Relaxed surfaces of Mn2CoSi (F-43m)

Miller indices refer to the conventional cell with roughly a = 5.6 Å. A slab's termination, or an adsorbate's site, needn't be the most stable one. Unless it was free, the lattice is the bulk crystal's, which may come from another functional.

A (110) slab (5 Co, 10 Mn and 5 Si atoms, net moment 10 μB), relaxed in RPBE:
20
Lattice="4.0067 0 0 0 5.6663 0 0 0 22.2934" pbc="T T F"
Mn 2.003 1.422 7.038
Si 2.003 4.128 7.098
Mn 0 5.615 7.083
Co 0 2.889 7.233
Co 2.003 0.019 9.129
Si 0 1.447 9.142
Mn 2.003 2.826 9.167
Mn 0 4.28 9.152
Mn 0 0.04 11.147
Mn 2.003 1.423 11.147
Co 0 2.843 11.147
Si 2.003 4.271 11.147
Mn 2.003 2.826 13.126
Mn 0 4.28 13.142
Co 2.003 0.019 13.164
Si 0 1.447 13.152
Co 0 2.889 15.061
Si 2.003 4.128 15.196
Mn 0 5.615 15.21
Mn 2.003 1.422 15.256

A (110) slab with C added as an adsorbate (1 C, 10 Co, 20 Mn and 10 Si atoms, net moment 25.6 μB), relaxed in RPBE with the first 24 atoms held:
41
Lattice="4.0067 5.6663 0 -4.0067 5.6663 0 0 0 22.2934" pbc="T T F"
Si -2.003 4.128 5.848
Si 2.003 4.128 5.848
Mn 0 5.615 5.833
Mn -2.003 7.089 5.788
Mn 2.003 7.089 5.788
Mn 0 11.281 5.833
Co 0 2.889 5.983
Co 0 8.555 5.983
Si 0 1.447 7.892
Mn 0 4.28 7.902
Co -2.003 5.685 7.879
Co 2.003 5.685 7.879
Si 0 7.113 7.892
Mn -2.003 8.492 7.917
Mn 2.003 8.492 7.917
Mn 0 9.947 7.902
Mn 0 0.04 9.897
Co 0 2.843 9.897
Si -2.003 4.271 9.897
Si 2.003 4.271 9.897
Mn 0 5.706 9.897
Mn -2.003 7.089 9.897
Mn 2.003 7.089 9.897
Co 0 8.509 9.897
Si 0 1.414 11.914
Mn -1.978 2.809 11.88
Mn 1.978 2.809 11.881
Mn 0 4.309 11.873
Co -2.016 5.682 11.902
Co 2.016 5.682 11.901
Si 0 7.104 11.869
Mn 0 9.939 11.966
Co 0.002 2.962 13.827
Co 0.001 8.419 13.814
Si -2.008 4.126 13.872
Si 2.01 4.127 13.871
Mn 0.001 5.679 13.974
Mn 2.133 6.994 14.048
Mn -2.128 6.997 14.051
C 0.002 1.35 14.736
Mn 0.002 10.822 14.687

A (110) slab with O added as an adsorbate (10 Co, 20 Mn, 1 O and 10 Si atoms, net moment 19.1 μB), relaxed in RPBE with the first 24 atoms held:
41
Lattice="4.0067 5.6663 0 -4.0067 5.6663 0 0 0 22.2934" pbc="T T F"
Si -2.003 4.128 5.848
Si 2.003 4.128 5.848
Mn 0 5.615 5.833
Mn -2.003 7.089 5.788
Mn 2.003 7.089 5.788
Mn 0 11.281 5.833
Co 0 2.889 5.983
Co 0 8.555 5.983
Si 0 1.447 7.892
Mn 0 4.28 7.902
Co -2.003 5.685 7.879
Co 2.003 5.685 7.879
Si 0 7.113 7.892
Mn -2.003 8.492 7.917
Mn 2.003 8.492 7.917
Mn 0 9.947 7.902
Mn 0 0.04 9.897
Co 0 2.843 9.897
Si -2.003 4.271 9.897
Si 2.003 4.271 9.897
Mn 0 5.706 9.897
Mn -2.003 7.089 9.897
Mn 2.003 7.089 9.897
Co 0 8.509 9.897
Si 0.004 1.433 11.876
Mn -1.979 2.824 11.879
Mn 1.986 2.822 11.878
Mn 0.004 4.329 11.883
Co -2.018 5.702 11.941
Co 2.025 5.703 11.94
Si 0.003 7.105 11.891
Mn 0.004 9.913 11.895
Co 0.003 2.994 13.793
Co 0.007 8.476 13.799
Si -1.998 4.125 13.917
Si 2.007 4.126 13.915
Mn 0.005 5.71 14.009
Mn 0.005 11.095 14.005
Mn -2.104 7.113 14.178
Mn 2.116 7.113 14.174
O 0.008 1.389 14.991

A (110) slab with O added as an adsorbate (10 Co, 20 Mn, 1 O and 10 Si atoms, net moment 18.4 μB), relaxed in RPBE with the first 24 atoms held:
41
Lattice="4.0067 5.6663 0 -4.0067 5.6663 0 0 0 22.2934" pbc="T T F"
Si -2.003 4.128 5.848
Si 2.003 4.128 5.848
Mn 0 5.615 5.833
Mn -2.003 7.089 5.788
Mn 2.003 7.089 5.788
Mn 0 11.281 5.833
Co 0 2.889 5.983
Co 0 8.555 5.983
Si 0 1.447 7.892
Mn 0 4.28 7.902
Co -2.003 5.685 7.879
Co 2.003 5.685 7.879
Si 0 7.113 7.892
Mn -2.003 8.492 7.917
Mn 2.003 8.492 7.917
Mn 0 9.947 7.902
Mn 0 0.04 9.897
Co 0 2.843 9.897
Si -2.003 4.271 9.897
Si 2.003 4.271 9.897
Mn 0 5.706 9.897
Mn -2.003 7.089 9.897
Mn 2.003 7.089 9.897
Co 0 8.509 9.897
Si 0.003 1.424 11.918
Mn 1.987 2.818 11.86
Mn -0.01 4.291 11.903
Co -2.014 5.679 11.885
Co 2.022 5.679 11.926
Si -0.019 7.068 11.896
Mn 1.986 8.485 11.886
Mn 0.005 9.944 11.899
Co -0.081 2.896 13.802
Co -0.077 8.455 13.755
Si 1.948 4.067 13.932
Mn -0.045 5.612 14.043
Mn 3.878 5.572 14.006
Mn -2.103 7.095 14.015
Mn 1.954 7.079 14.036
Si -2.112 3.979 14.057
O -2.454 5.413 15.036

A (110) slab (10 Co, 20 Mn and 10 Si atoms, net moment 19.9 μB), relaxed in RPBE with the first 24 atoms held:
40
Lattice="4.0067 5.6663 0 -4.0067 5.6663 0 0 0 22.2934" pbc="T T F"
Si -2.003 4.128 5.848
Si 2.003 4.128 5.848
Mn 0 5.615 5.833
Mn -2.003 7.089 5.788
Mn 2.003 7.089 5.788
Mn 0 11.281 5.833
Co 0 2.889 5.983
Co 0 8.555 5.983
Si 0 1.447 7.892
Mn 0 4.28 7.902
Co -2.003 5.685 7.879
Co 2.003 5.685 7.879
Si 0 7.113 7.892
Mn -2.003 8.492 7.917
Mn 2.003 8.492 7.917
Mn 0 9.947 7.902
Mn 0 0.04 9.897
Co 0 2.843 9.897
Si -2.003 4.271 9.897
Si 2.003 4.271 9.897
Mn 0 5.706 9.897
Mn -2.003 7.089 9.897
Mn 2.003 7.089 9.897
Co 0 8.509 9.897
Si 0 1.444 11.903
Mn 0 4.278 11.894
Co -2.002 5.685 11.915
Co 2.002 5.685 11.915
Si 0 7.111 11.902
Mn -2.003 8.493 11.878
Mn 2.003 8.493 11.878
Mn 0 9.948 11.889
Co 0 2.886 13.816
Co 0 8.55 13.805
Si -2.008 4.124 13.95
Si 2.008 4.124 13.95
Mn 0 5.609 13.965
Mn -2.004 7.087 14.007
Mn 2.004 7.087 14.007
Mn 0 11.279 13.966
